Relaxed structures from a DFT study of cleavage through a sheet of Pt on Al sites in the (111) plane of Al (Fm-3m); 3.63 Pt per nm² or 1 per 4 primitive cells of the plane, neutral cell, cut between atomic planes 2.30 Å apart

They can include metastable forms, forms that only their symmetry keeps from distorting, and reference structures, such as a clean host or a free molecule. Many lattices were held, and may come from another functional. Learned potentials proposed many of the starting structures, and made any amorphous part.

A slab (27 Al and 1 Pt atoms), relaxed in r2SCAN with the first 4 atoms held:
28
Lattice="5.6401 0 0 2.82 4.8844 0 0 0 26.3" pbc="T T F"
Al 1.408 0.814 13.158
Al 4.229 0.814 13.158
Al 2.819 3.256 13.158
Al 5.639 3.256 13.158
Al 1.408 0.822 6.206
Al 4.229 0.823 6.212
Al 2.82 3.263 6.212
Al 5.637 3.263 6.212
Al 2.818 1.633 8.535
Al 5.639 1.633 8.535
Al 4.229 4.076 8.535
Al 7.049 4.076 8.533
Al 2.819 0.003 10.847
Al 5.638 0.003 10.847
Al 4.229 2.445 10.838
Al 7.049 2.445 10.847
Al 7.049 4.068 15.445
Al 2.812 1.621 15.484
Al 5.645 1.621 15.484
Al 4.229 4.075 15.484
Al 4.229 2.436 17.709
Al 7.049 2.453 17.775
Al 5.654 4.869 17.777
Al 8.443 4.869 17.777
Pt 1.408 0.806 19.768
Al 4.229 0.819 20.061
Al 2.833 3.237 20.059
Al 5.624 3.237 20.059

A periodic cell of the crystal with a sheet of the guest (Al27Pt), relaxed in r2SCAN with its height free:
{"group": "R-3m", "cell": {"a": 5.64, "c": 48.013}, "sites": [["Al", "6c", 0, 0, 0.1427], ["Al", "6c", 0, 0, 0.2857], ["Al", "6c", 0, 0, 0.4283], ["Al", "9e", 0, 0.5, 0], ["Al", "18h", 0.0001, 0.5, 0.2869], ["Al", "18h", 0.0006, 0.5003, 0.8572], ["Al", "18h", 0.0014, 0.5007, 0.5722], ["Pt", "3a", 0, 0, 0]]}
